Relaxed structures from a DFT study of H on O's site in a stack of monoclinic HfO2(010) between Mo(110) electrodes with 5.6 more O per nm²

They can include metastable forms and reference structures, such as a clean host or a free molecule. Learned potentials proposed many of the starting structures, and made any amorphous part.

A periodic cell (HHf56Mo75O123), relaxed in r2SCAN:
255
Lattice="10.59 0 0 -1.6816 10.0883 0 -0.1836 -0.7258 30.254" pbc="T T T"
Mo 4.941 2.48 0.046
Mo 7.824 5.639 0.007
Mo 7.524 0.487 0.104
Mo 7.594 3.08 0.083
Mo -0.25 3.834 0.116
Mo -0.102 6.454 0.075
Mo 8.079 8.352 0.073
Mo 0.157 9.114 0.111
Mo 6.127 1.386 2.139
Mo 3.704 3.438 2.14
Mo 3.949 6.121 2.116
Mo 4.179 8.786 2.118
Mo 0.723 0.045 2.164
Mo 3.432 0.721 2.157
Mo 8.909 2.096 2.236
Mo 0.979 2.715 2.165
Mo 6.401 4.107 2.243
Mo 9.089 4.772 2.242
Mo 1.248 5.445 2.215
Mo 6.622 6.782 2.215
Mo -1.229 7.417 2.221
Mo 1.482 8.099 2.205
Mo 6.939 9.495 2.152
Mo 7.37 0.41 4.384
Mo 10.073 1.079 4.388
Mo 2.199 1.748 4.378
Mo 4.9 2.414 4.367
Mo 7.611 3.098 4.382
Mo -0.245 3.77 4.431
Mo 2.477 4.453 4.383
Mo 5.148 5.114 4.414
Mo 7.879 5.785 4.437
Mo 0.004 6.45 4.428
Mo 2.72 7.128 4.397
Mo 5.429 7.789 4.382
Mo 8.143 8.475 4.442
Mo 0.258 9.14 4.409
Mo 2.983 9.812 4.363
Mo 6.144 1.393 6.541
Mo 3.434 0.76 6.595
Mo 8.862 2.061 6.605
Mo 1.002 2.768 6.561
Mo 3.671 3.444 6.642
Mo 6.354 4.096 6.552
Mo 9.132 4.77 6.599
Mo 1.463 8.141 6.589
Mo 4.172 8.816 6.581
Mo 6.914 9.463 6.605
Mo 0.715 0.041 6.657
Mo 1.231 5.474 6.677
Mo 3.936 6.129 6.686
Mo 6.626 6.796 6.686
Mo -1.251 7.428 6.697
Mo 7.614 3.021 8.636
Mo 2.917 9.8 8.627
Mo 10.084 1.239 8.68
Mo 7.833 5.584 8.715
Mo 7.239 0.283 8.839
Mo 2.189 1.716 8.783
Mo 5.013 2.43 8.755
Mo 2.411 4.265 8.846
Mo 0.088 6.5 8.85
Mo 0.168 9.175 8.756
Mo -0.203 3.841 8.855
Mo 5.237 5.012 8.867
Mo 2.667 7.24 8.875
Mo 5.376 7.956 8.904
Mo 7.966 8.522 8.944
O 9.027 0.21 10.088
O 3.513 5.485 10.054
O 5.456 0.756 10.249
O 9.452 5.418 10.167
H 4.999 3.324 10.414
O -1.134 8.172 10.451
O 2.115 0.231 10.644
O -0.21 2.583 10.622
O 2.517 2.87 10.586
O 6.609 5.308 10.599
O 6.795 7.858 10.573
O 7.609 2.578 10.673
O 1.306 7.14 10.651
O 4.097 7.852 10.659
Hf 3.788 1.332 11.345
Hf 8.188 6.516 11.445
Hf 8.97 1.499 11.676
Hf 2.886 6.479 11.728
Hf 6.45 3.716 11.922
Hf 0.269 8.675 11.916
Hf 1.107 3.435 11.994
Hf 5.51 8.562 12.04
O 2.035 9.702 12.517
O 2.71 4.698 12.629
O 8.093 4.78 12.638
O 8.82 -0.295 12.675
O 4.983 2.345 12.842
O -1.159 7.343 12.97
O 2.335 2.2 13.108
O -0.311 2.268 13.114
O 4.144 7.341 13.14
O 6.771 7.295 13.109
O 7.644 2.332 13.171
O 1.51 7.352 13.184
O 1.007 -0.307 13.401
O 6.274 -0.255 13.376
O 0.156 4.757 13.353
O 5.418 4.784 13.387
Hf 3.752 3.655 14.072
Hf 9.045 3.734 14.138
Hf 8.194 8.73 14.099
Hf 2.883 8.771 14.146
Hf 1.049 1.385 14.596
Hf 6.334 1.432 14.55
Hf 5.492 6.435 14.61
Hf 0.192 6.458 14.551
O 4.554 0.419 15.183
O 9.891 0.354 15.232
O 3.743 5.394 15.218
O 9.046 5.43 15.233
O 2.469 2.806 15.595
O 5.118 2.824 15.625
O 7.766 2.828 15.633
O 1.623 7.872 15.639
O 6.921 7.855 15.603
O -0.179 2.813 15.686
O -1.024 7.859 15.657
O 4.266 7.863 15.693
O 7.222 0.376 16.03
O 1.099 5.412 16.037
O 1.943 0.358 16.078
O 6.403 5.402 16.069
Hf 3.674 1.435 16.727
Hf 8.979 1.431 16.715
Hf 2.841 6.464 16.712
Hf 8.135 6.482 16.731
Hf 1.097 3.682 17.154
Hf 6.398 3.667 17.157
Hf 0.259 8.707 17.16
Hf 5.549 8.731 17.157
O 3.687 -0.316 17.808
O 8.968 -0.311 17.807
O 2.837 4.727 17.807
O 8.131 4.729 17.812
O -0.332 2.29 18.192
O 4.964 2.297 18.171
O -1.175 7.34 18.187
O 4.118 7.336 18.197
O 2.315 2.29 18.268
O 7.611 2.282 18.271
O 1.474 7.326 18.278
O 6.766 7.336 18.263
O 0.19 4.73 18.646
O 1.037 -0.32 18.66
O 6.324 -0.317 18.651
O 5.486 4.728 18.653
Hf 3.741 3.692 19.314
Hf 9.034 3.685 19.31
Hf 2.894 8.722 19.312
Hf 8.191 8.734 19.312
Hf 1.026 1.42 19.745
Hf 6.326 1.419 19.75
Hf 5.472 6.472 19.742
Hf 0.187 6.462 19.756
O 4.576 0.373 20.406
O 9.871 0.379 20.401
O 3.727 5.427 20.399
O 9.024 5.428 20.393
O 2.454 2.808 20.786
O 5.098 2.811 20.848
O 7.745 2.817 20.772
O 1.606 7.865 20.785
O 6.897 7.87 20.773
O -0.197 2.816 20.856
O -1.041 7.859 20.862
O 4.251 7.854 20.88
O 7.225 0.374 21.239
O 1.088 5.415 21.24
O 6.372 5.429 21.232
O 1.924 0.376 21.251
Hf 3.664 1.415 21.901
Hf 8.963 1.434 21.902
Hf 2.819 6.477 21.918
Hf 8.109 6.483 21.893
Hf 1.087 3.662 22.337
Hf 6.372 3.69 22.321
Hf 0.244 8.722 22.343
Hf 5.523 8.728 22.351
O 3.655 -0.305 23.033
O 8.952 -0.299 23.014
O 2.823 4.729 22.991
O 8.112 4.74 22.962
O -0.336 2.276 23.371
O 4.94 2.29 23.36
O 7.591 2.294 23.412
O 1.449 7.331 23.424
O 4.085 7.348 23.42
O 6.738 7.336 23.43
O -1.198 7.352 23.377
O 2.302 2.284 23.473
O 6.274 -0.302 23.814
O 0.172 4.731 23.8
O 5.459 4.729 23.821
O 1.042 -0.311 23.855
Hf 3.713 3.678 24.483
Hf 9.015 3.697 24.456
Hf 2.883 8.761 24.536
Hf 8.197 8.752 24.478
Hf 6.28 1.448 24.907
Hf 0.175 6.443 24.906
Hf 5.466 6.452 24.934
Hf 1.042 1.399 24.991
O 3.74 5.365 25.627
O 9.018 5.427 25.57
O 9.96 0.32 25.686
O 4.614 0.365 25.722
O 7.686 2.874 25.882
O 1.6 7.805 25.912
O 6.935 7.871 25.909
O -0.262 2.811 25.976
O 5.083 2.823 26.003
O 2.384 2.878 25.987
O -1.016 7.857 26.077
O 4.255 7.778 26.171
O 7.3 0.333 26.253
O 1.041 5.404 26.42
O 6.406 5.473 26.409
O 2.09 0.365 26.474
Hf 8.876 1.517 27.033
Hf 2.783 6.364 27.122
Hf 8.164 6.506 27.126
Hf 3.681 1.667 27.153
Hf 0.3 8.654 27.44
Hf 5.68 8.758 27.377
Hf 6.413 3.742 27.514
Hf 0.868 3.616 27.581
O 8.072 4.834 28.231
O 7.376 2.181 28.311
O 8.692 -0.09 28.386
O 1.969 7.798 28.432
O -0.481 2.255 28.481
O 2.156 2.344 28.512
O 4.71 3.064 28.492
O 2.119 4.949 28.539
O 6.793 7.379 28.481
O -0.886 7.201 28.627
O 3.935 0.472 28.826
O 4.196 6.061 28.825
O 1.069 -0.272 28.924
O 4.476 8.786 29.024
Mo 9.894 0.362 30.085
Mo 2.072 1.012 30.216
Mo 2.153 3.662 30.236
Mo 4.987 4.453 30.165
Mo 2.46 6.342 30.173
Mo 5.361 7.068 30.176
Mo 2.63 8.99 30.182

A periodic cell (HHf56Mo75O123), relaxed in r2SCAN:
255
Lattice="10.59 0 0 -1.6816 10.0883 0 -0.1836 -0.7258 30.254" pbc="T T T"
Mo 7.858 5.636 0.013
Mo 7.547 0.486 0.112
Mo 4.961 2.478 0.056
Mo 7.627 3.08 0.095
Mo -0.219 3.816 0.127
Mo -0.071 6.45 0.085
Mo 8.108 8.339 0.071
Mo 0.186 9.109 0.119
Mo 3.738 3.428 2.148
Mo 3.979 6.116 2.132
Mo 4.211 8.784 2.126
Mo 0.76 0.039 2.167
Mo 3.468 0.716 2.182
Mo 6.164 1.381 2.153
Mo 8.946 2.086 2.248
Mo 1.009 2.712 2.179
Mo 1.279 5.445 2.222
Mo 6.645 6.777 2.216
Mo -1.196 7.414 2.228
Mo 1.515 8.097 2.213
Mo 6.974 9.49 2.161
Mo 6.433 4.098 2.251
Mo 9.115 4.767 2.251
Mo 7.398 0.396 4.397
Mo 10.107 1.066 4.413
Mo 2.241 1.735 4.396
Mo 4.937 2.409 4.393
Mo 7.65 3.089 4.404
Mo -0.209 3.758 4.435
Mo 2.506 4.448 4.395
Mo 5.18 5.098 4.412
Mo 7.916 5.772 4.443
Mo 0.039 6.438 4.442
Mo 2.763 7.136 4.409
Mo 5.466 7.786 4.395
Mo 8.184 8.467 4.433
Mo 0.295 9.127 4.428
Mo 3.021 9.804 4.384
Mo 3.478 0.75 6.622
Mo 6.184 1.377 6.564
Mo 8.903 2.063 6.621
Mo 1.054 2.774 6.569
Mo 3.707 3.423 6.636
Mo 6.405 4.085 6.588
Mo 9.162 4.767 6.643
Mo 6.664 6.773 6.618
Mo 1.526 8.15 6.646
Mo 4.238 8.816 6.638
Mo 6.949 9.45 6.628
Mo 0.76 0.029 6.657
Mo 1.252 5.46 6.655
Mo 3.956 6.125 6.665
Mo -1.206 7.425 6.696
H 4.063 3.748 8.542
Mo 10.208 1.265 8.674
Mo 7.858 5.647 8.745
Mo 2.225 1.706 8.791
Mo 5.104 2.236 8.762
Mo 7.573 2.938 8.774
Mo 5.482 7.771 8.828
Mo 0.256 9.2 8.757
Mo 3.107 9.772 8.78
Mo 7.442 0.431 8.875
Mo -0.184 3.897 8.896
Mo 2.342 4.371 8.89
Mo 5.321 5.074 8.902
Mo 0.079 6.528 8.946
Mo 2.688 7.187 8.87
Mo 7.981 8.432 8.91
O 9.357 0.069 10.01
O 3.551 5.528 10.095
O 9.409 5.417 10.21
O -0.961 8.113 10.252
O 3.974 8.087 10.435
O -0.166 2.484 10.543
O 2.524 2.928 10.558
O 6.544 5.322 10.624
O 6.789 7.871 10.599
O 2.045 0.275 10.663
O 7.896 3.025 10.745
O 1.332 7.131 10.666
O 7.065 0.423 10.969
Hf 3.661 1.381 11.414
Hf 8.078 6.469 11.534
Hf 8.856 1.418 11.551
Hf 2.886 6.483 11.749
Hf 6.371 3.67 11.896
Hf 0.269 8.675 11.901
Hf 1.012 3.437 11.959
Hf 5.484 8.773 11.962
O 2.074 9.682 12.448
O 2.611 4.717 12.624
O 8.88 -0.295 12.712
O 7.949 4.826 12.74
O 4.906 2.348 12.831
O -1.171 7.365 12.903
O 4.141 7.403 13.037
O 2.271 2.213 13.067
O -0.394 2.258 13.058
O 7.554 2.318 13.145
O 6.769 7.326 13.12
O 1.49 7.362 13.188
O 0.072 4.757 13.298
O 5.325 4.812 13.321
O 1.039 -0.322 13.414
O 6.29 -0.294 13.546
Hf 3.696 3.687 14.061
Hf 8.978 3.704 14.102
Hf 8.177 8.718 14.097
Hf 2.87 8.779 14.158
Hf 0.161 6.438 14.536
Hf 5.477 6.466 14.548
Hf 0.99 1.385 14.573
Hf 6.298 1.442 14.567
O 4.47 0.449 15.151
O 9.858 0.353 15.233
O 3.701 5.424 15.177
O 9.031 5.413 15.227
O 2.417 2.813 15.568
O 7.726 2.828 15.623
O 5.063 2.852 15.62
O -1.035 7.84 15.64
O 1.603 7.877 15.644
O 6.898 7.87 15.614
O -0.225 2.817 15.669
O 4.242 7.86 15.667
O 1.081 5.407 16.008
O 6.372 5.41 16.023
O 1.886 0.379 16.086
O 7.169 0.405 16.081
Hf 8.947 1.433 16.712
Hf 3.627 1.451 16.715
Hf 2.818 6.468 16.697
Hf 8.111 6.476 16.707
Hf 1.059 3.682 17.134
Hf 6.361 3.684 17.139
Hf 0.233 8.713 17.144
Hf 5.527 8.73 17.147
O 3.665 -0.308 17.79
O 8.946 -0.309 17.806
O 2.81 4.726 17.786
O 8.093 4.737 17.803
O -0.362 2.294 18.186
O 4.933 2.303 18.163
O -1.2 7.345 18.173
O 4.094 7.342 18.181
O 2.28 2.301 18.259
O 7.58 2.298 18.268
O 1.451 7.331 18.273
O 6.742 7.336 18.262
O 0.159 4.738 18.628
O 5.453 4.739 18.639
O 1.019 -0.321 18.663
O 6.306 -0.322 18.662
Hf 3.713 3.698 19.3
Hf 9.005 3.692 19.297
Hf 2.87 8.73 19.297
Hf 8.169 8.733 19.302
Hf 1.001 1.42 19.738
Hf 6.302 1.423 19.739
Hf 0.165 6.466 19.744
Hf 5.451 6.478 19.735
O 4.547 0.38 20.395
O 9.848 0.382 20.396
O 3.702 5.433 20.388
O 9.001 5.434 20.384
O 2.434 2.812 20.779
O 5.077 2.818 20.843
O 7.725 2.821 20.77
O 1.587 7.87 20.781
O 6.878 7.874 20.773
O -0.218 2.822 20.851
O -1.059 7.861 20.859
O 4.231 7.858 20.876
O 7.201 0.383 21.242
O 1.068 5.419 21.234
O 6.353 5.432 21.227
O 1.903 0.384 21.254
Hf 3.648 1.422 21.894
Hf 8.946 1.439 21.895
Hf 2.802 6.482 21.909
Hf 8.094 6.486 21.888
Hf 1.072 3.665 22.328
Hf 6.357 3.692 22.314
Hf 0.23 8.724 22.335
Hf 5.508 8.731 22.343
O 3.646 -0.301 23.028
O 8.941 -0.296 23.01
O 2.811 4.732 22.985
O 8.1 4.742 22.959
O -0.348 2.279 23.368
O 4.928 2.292 23.359
O 7.579 2.299 23.413
O 1.437 7.336 23.424
O 6.726 7.34 23.43
O -1.21 7.355 23.376
O 4.073 7.351 23.419
O 2.29 2.29 23.473
O 6.267 -0.301 23.82
O 0.164 4.733 23.8
O 5.45 4.731 23.821
O 1.034 -0.31 23.856
Hf 3.704 3.683 24.476
Hf 9.006 3.7 24.451
Hf 2.874 8.766 24.528
Hf 8.187 8.756 24.471
Hf 6.275 1.451 24.906
Hf 0.168 6.444 24.905
Hf 5.459 6.454 24.934
Hf 1.035 1.401 24.988
O 3.732 5.368 25.626
O 9.011 5.43 25.568
O 9.953 0.324 25.683
O 4.608 0.367 25.724
O 7.684 2.875 25.886
O 1.6 7.807 25.916
O 6.933 7.873 25.91
O -0.264 2.816 25.979
O 5.08 2.828 26.006
O 2.383 2.879 25.992
O -1.019 7.857 26.082
O 4.255 7.779 26.178
O 7.294 0.341 26.265
O 1.035 5.41 26.427
O 6.402 5.477 26.414
O 2.086 0.366 26.477
Hf 8.88 1.519 27.037
Hf 2.784 6.369 27.123
Hf 8.162 6.507 27.125
Hf 3.684 1.67 27.152
Hf 0.3 8.654 27.437
Hf 5.685 8.761 27.378
Hf 6.42 3.742 27.515
Hf 0.876 3.615 27.58
O 8.079 4.835 28.231
O 7.393 2.188 28.324
O 8.707 -0.093 28.386
O 1.971 7.799 28.444
O -0.46 2.243 28.485
O 2.168 2.348 28.516
O 4.728 3.053 28.502
O 2.13 4.949 28.541
O 6.799 7.38 28.488
O -0.888 7.209 28.644
O 3.932 0.475 28.84
O 4.209 6.062 28.83
O 1.095 -0.274 28.934
O 4.491 8.79 29.034
Mo 9.914 0.373 30.082
Mo 2.117 1.009 30.208
Mo 2.177 3.662 30.239
Mo 5.005 4.453 30.175
Mo 2.483 6.34 30.173
Mo 5.383 7.064 30.18
Mo 2.656 8.992 30.192
